Relaxed point defects in Hf3C2O (C2/m)

Each is one defect in a periodic cell, named by the atoms that it adds and removes. Nearby atoms may have rearranged, and its site needn't be the most stable one. Unless it was free, the lattice is the bulk crystal's, which may come from another functional.

One interstitial Br atom (BrC24Hf36O12), relaxed in r2SCAN with the lattice free:
73
Lattice="-1.5174 4.9315 -8.4118 -1.5174 -4.9315 -8.4118 -11.005 0 -0.0661" pbc="T T T"
Hf -7.138 0.023 -16.156
O -11.11 0.541 -15.514
Hf -4.007 0.021 -14.729
C -8.012 0.016 -14.094
Hf -12.063 0.023 -13.43
Hf -6.53 -1.638 -13.3
Hf -6.543 1.647 -13.347
C -10.53 -1.638 -12.748
C -5.066 0.008 -12.693
C -10.563 1.65 -12.748
Hf -3.556 -1.638 -12.062
Hf -3.572 1.646 -12.07
Hf -9.046 0.023 -12.049
C -7.528 -1.638 -11.259
C -2.121 -0.032 -11.307
C -7.538 1.646 -11.245
Hf -11.761 1.495 -10.784
Hf -6.112 -3.304 -10.658
Hf -11.64 -1.638 -10.715
Hf -6.112 0.028 -10.658
Hf -6.115 3.293 -10.669
Br -10.13 3.293 -10.065
O -10.069 -3.219 -9.875
O -10.069 -0.057 -9.875
O -4.541 -1.638 -9.806
O -4.515 1.62 -9.812
Hf -2.934 -3.266 -9.224
Hf -8.391 -1.638 -9.224
Hf -2.934 -0.011 -9.224
Hf -2.917 3.293 -9.239
Hf -8.295 1.656 -9.051
C -6.982 -3.258 -8.499
C -1.592 -1.638 -8.496
C -6.982 -0.019 -8.499
C -1.573 1.657 -8.48
C -6.768 3.293 -8.531
Hf -11.216 -3.253 -7.826
Hf -5.642 -1.638 -7.783
Hf -11.216 -0.023 -7.826
O -9.137 3.293 -7.847
Hf -5.62 1.632 -7.744
Hf -11.256 3.293 -7.709
O -4.018 -3.299 -7.171
O -9.567 -1.638 -7.231
O -4.018 0.023 -7.171
O -4.004 3.293 -7.163
O -9.593 1.113 -7.102
Hf -7.944 -3.285 -6.348
Hf -2.484 -1.638 -6.33
Hf -7.944 0.008 -6.348
Hf -2.489 1.634 -6.317
Hf -7.833 3.293 -6.292
C -6.478 -1.638 -5.773
C -1.067 -3.269 -5.706
C -1.067 -0.008 -5.706
C -6.494 1.639 -5.683
C -1.087 3.293 -5.679
Hf -10.554 -1.638 -4.974
Hf -10.546 1.632 -5.018
Hf -5.026 0.008 -4.935
C -3.521 -1.638 -4.286
C -9.046 0.004 -4.337
C -3.549 1.647 -4.281
Hf -7.416 -1.638 -3.836
Hf -2.054 0.009 -3.658
Hf -7.528 1.632 -3.638
C -0.547 -1.638 -2.867
C -0.604 1.687 -2.895
C -6.021 0.009 -2.833
Hf -10.243 0.16 -2.372
O -2.997 0.035 -1.4
Hf -6.778 -0.001 -0.639
C -0.055 -0.002 -0.068
